Relaxed structures from a DFT study of CCCHCHCHCC adsorbed on Ru(10-15)

They can include metastable forms and reference structures, such as a clean host or a free molecule. Learned potentials proposed many of the starting structures, and made any amorphous part.

A slab (C7H3Ru80), relaxed in rev-vdW-DF2 with the first 40 atoms held:
90
Lattice="12.5651 0 0 -1.1695 10.7792 0 0 0 25" pbc="T T F"
Ru 6.883 0.747 6
Ru 6.591 3.442 6
Ru 6.299 6.136 6
Ru 6.006 8.831 6
Ru 0.308 0.034 6.134
Ru 0.016 2.728 6.134
Ru -0.276 5.423 6.134
Ru -0.569 8.118 6.134
Ru 4.544 1.856 6.803
Ru 4.252 4.551 6.803
Ru 3.96 7.246 6.803
Ru 3.667 9.941 6.803
Ru 10.535 1.143 6.937
Ru 10.242 3.838 6.937
Ru 9.95 6.533 6.937
Ru 9.657 9.227 6.937
Ru 2.498 0.271 7.607
Ru 2.205 2.966 7.607
Ru 1.913 5.661 7.607
Ru 1.621 8.355 7.607
Ru 8.196 2.252 7.741
Ru 7.903 4.947 7.741
Ru 7.611 7.642 7.741
Ru 7.318 10.337 7.741
Ru 0.159 1.381 8.411
Ru -0.134 4.075 8.411
Ru -0.426 6.77 8.411
Ru -0.718 9.465 8.411
Ru 6.149 0.667 8.544
Ru 5.857 3.362 8.544
Ru 5.564 6.057 8.544
Ru 5.272 8.752 8.544
Ru 10.385 2.49 9.214
Ru 10.092 5.185 9.214
Ru 9.8 7.88 9.214
Ru 9.508 10.574 9.214
Ru 3.81 1.777 9.348
Ru 3.518 4.471 9.348
Ru 3.225 7.166 9.348
Ru 2.933 9.861 9.348
Ru 8.355 0.902 10.013
Ru 8.051 3.596 10.015
Ru 7.737 6.288 9.987
Ru 7.449 8.996 9.993
Ru 1.767 0.191 10.115
Ru 1.477 2.889 10.114
Ru 1.192 5.575 10.123
Ru 0.886 8.285 10.144
Ru 6 2.009 10.797
Ru 5.724 4.718 10.799
Ru 5.427 7.396 10.804
Ru 5.117 10.107 10.799
Ru 11.975 1.296 10.935
Ru 11.391 6.665 10.933
Ru 11.095 9.398 10.92
Ru 11.685 4.011 10.963
Ru 3.926 0.425 11.639
Ru 3.638 3.115 11.646
Ru 3.343 5.819 11.644
Ru 3.048 8.508 11.647
Ru 9.634 2.41 11.733
Ru 9.369 5.041 11.724
Ru 9.031 7.846 11.708
Ru 8.764 10.488 11.749
Ru 1.595 1.573 12.313
Ru 1.315 4.205 12.331
Ru 1.018 6.879 12.323
Ru 0.79 9.637 12.408
Ru 7.558 0.821 12.474
Ru 7.241 3.479 12.479
Ru 6.648 8.938 12.473
Ru 6.968 6.205 12.609
Ru 11.917 2.629 13.097
Ru 11.202 7.986 13.129
Ru 12.183 0.006 13.167
Ru 5.321 1.937 13.238
Ru 5.024 4.632 13.229
Ru 11.634 5.332 13.18
C 8.901 6.407 13.19
Ru 4.738 7.332 13.236
Ru 4.422 10.026 13.232
C 10.036 6.53 14.036
C -0.281 9.486 14.139
C -0.54 8.409 14.933
C 10.473 5.847 15.208
H 9.893 4.982 15.55
C -0.448 7.587 16.038
C 11.463 6.344 16.098
H 0.169 7.888 16.89
H 11.675 5.719 16.968

A slab (C7H3Ru80), relaxed in rev-vdW-DF2 with the first 40 atoms held:
90
Lattice="12.5651 0 0 -1.1695 10.7792 0 0 0 25" pbc="T T F"
Ru 6.883 0.747 6
Ru 6.591 3.442 6
Ru 6.299 6.136 6
Ru 6.006 8.831 6
Ru 0.308 0.034 6.134
Ru 0.016 2.728 6.134
Ru -0.276 5.423 6.134
Ru -0.569 8.118 6.134
Ru 4.544 1.856 6.803
Ru 4.252 4.551 6.803
Ru 3.96 7.246 6.803
Ru 3.667 9.941 6.803
Ru 10.535 1.143 6.937
Ru 10.242 3.838 6.937
Ru 9.95 6.533 6.937
Ru 9.657 9.227 6.937
Ru 2.498 0.271 7.607
Ru 2.205 2.966 7.607
Ru 1.913 5.661 7.607
Ru 1.621 8.355 7.607
Ru 8.196 2.252 7.741
Ru 7.903 4.947 7.741
Ru 7.611 7.642 7.741
Ru 7.318 10.337 7.741
Ru 0.159 1.381 8.411
Ru -0.134 4.075 8.411
Ru -0.426 6.77 8.411
Ru -0.718 9.465 8.411
Ru 6.149 0.667 8.544
Ru 5.857 3.362 8.544
Ru 5.564 6.057 8.544
Ru 5.272 8.752 8.544
Ru 10.385 2.49 9.214
Ru 10.092 5.185 9.214
Ru 9.8 7.88 9.214
Ru 9.508 10.574 9.214
Ru 3.81 1.777 9.348
Ru 3.518 4.471 9.348
Ru 3.225 7.166 9.348
Ru 2.933 9.861 9.348
Ru 8.344 0.907 10.03
Ru 8.04 3.61 10.009
Ru 7.753 6.295 10.003
Ru 7.457 8.977 10.008
Ru 1.762 0.187 10.123
Ru 1.471 2.89 10.122
Ru 1.184 5.579 10.118
Ru 0.892 8.278 10.118
Ru 6.005 2.012 10.815
Ru 5.71 4.71 10.806
Ru 5.417 7.399 10.803
Ru 5.128 10.108 10.816
Ru 11.992 1.301 10.938
Ru 11.692 3.992 10.93
Ru 11.411 6.691 10.944
Ru 11.105 9.388 10.931
Ru 3.917 0.419 11.627
Ru 3.625 3.122 11.634
Ru 3.343 5.798 11.629
Ru 3.047 8.532 11.632
Ru 9.61 2.413 11.72
Ru 8.733 10.484 11.717
Ru 9.331 5.114 11.797
Ru 9.038 7.787 11.8
Ru 1.607 1.538 12.345
Ru 1.273 4.249 12.348
Ru 1.121 6.939 12.321
Ru 0.689 9.594 12.351
Ru 7.188 3.523 12.507
Ru 6.937 6.208 12.482
Ru 6.603 8.878 12.504
Ru 7.545 0.819 12.581
Ru 11.886 2.615 13.103
Ru 11.636 5.393 13.109
Ru 11.351 8.007 13.11
Ru 11.002 10.775 13.104
Ru 5.218 1.947 13.235
Ru 4.983 4.64 13.237
Ru 4.684 7.314 13.228
Ru 4.357 9.999 13.243
C 10.174 4.082 13.411
C 9.644 8.977 13.413
C 9.942 2.782 13.856
C 9.14 10.2 13.854
C 8.743 2.253 14.418
C 7.851 10.46 14.406
C 8.352 0.909 14.698
H 7.357 9.571 14.84
H 8.074 3.013 14.861
H 7.497 0.813 15.373

A slab (C7H3Ru80), relaxed in rev-vdW-DF2 with the first 40 atoms held:
90
Lattice="12.5651 0 0 -1.1695 10.7792 0 0 0 25" pbc="T T F"
Ru 6.883 0.747 6
Ru 6.591 3.442 6
Ru 6.299 6.136 6
Ru 6.006 8.831 6
Ru 0.308 0.034 6.134
Ru 0.016 2.728 6.134
Ru -0.276 5.423 6.134
Ru -0.569 8.118 6.134
Ru 4.544 1.856 6.803
Ru 4.252 4.551 6.803
Ru 3.96 7.246 6.803
Ru 3.667 9.941 6.803
Ru 10.535 1.143 6.937
Ru 10.242 3.838 6.937
Ru 9.95 6.533 6.937
Ru 9.657 9.227 6.937
Ru 2.498 0.271 7.607
Ru 2.205 2.966 7.607
Ru 1.913 5.661 7.607
Ru 1.621 8.355 7.607
Ru 8.196 2.252 7.741
Ru 7.903 4.947 7.741
Ru 7.611 7.642 7.741
Ru 7.318 10.337 7.741
Ru 0.159 1.381 8.411
Ru -0.134 4.075 8.411
Ru -0.426 6.77 8.411
Ru -0.718 9.465 8.411
Ru 6.149 0.667 8.544
Ru 5.857 3.362 8.544
Ru 5.564 6.057 8.544
Ru 5.272 8.752 8.544
Ru 10.385 2.49 9.214
Ru 10.092 5.185 9.214
Ru 9.8 7.88 9.214
Ru 9.508 10.574 9.214
Ru 3.81 1.777 9.348
Ru 3.518 4.471 9.348
Ru 3.225 7.166 9.348
Ru 2.933 9.861 9.348
Ru 8.349 0.906 10.004
Ru 8.036 3.597 10.006
Ru 7.747 6.295 9.997
Ru 7.453 8.989 10.005
Ru 1.767 0.194 10.112
Ru 1.466 2.884 10.107
Ru 1.184 5.577 10.117
Ru 0.881 8.279 10.113
Ru 5.995 2.009 10.797
Ru 5.726 4.725 10.812
Ru 5.432 7.391 10.814
Ru 5.118 10.105 10.794
Ru 11.965 1.297 10.938
Ru 11.682 4.008 10.948
Ru 11.406 6.689 10.94
Ru 11.098 9.372 10.948
Ru 3.933 0.428 11.641
Ru 3.607 3.095 11.614
Ru 3.343 5.819 11.618
Ru 3.018 8.522 11.614
Ru 9.622 2.414 11.737
Ru 9.366 5.053 11.726
Ru 9.065 7.853 11.728
Ru 8.743 10.485 11.739
Ru 1.561 1.526 12.325
Ru 1.318 4.21 12.328
Ru 1.006 6.922 12.318
Ru 0.717 9.651 12.333
Ru 7.554 0.819 12.467
Ru 7.255 3.456 12.478
Ru 6.658 8.962 12.476
Ru 7.098 6.223 12.81
Ru 11.902 2.655 13.082
Ru 11.621 5.378 13.128
Ru 11.341 8.015 13.123
Ru 11.013 10.741 13.085
Ru 5.303 1.951 13.223
C 9.054 6.435 13.205
Ru 4.424 10.013 13.219
Ru 4.987 4.578 13.256
Ru 4.691 7.386 13.261
C 10.113 6.552 14.136
C 5.675 6.065 14.411
C 6.932 6.202 14.905
C 10.087 6.546 15.555
C 7.609 6.272 16.102
H 11.053 6.654 16.057
C 8.979 6.422 16.387
H 6.957 6.199 16.98
H 9.21 6.444 17.456
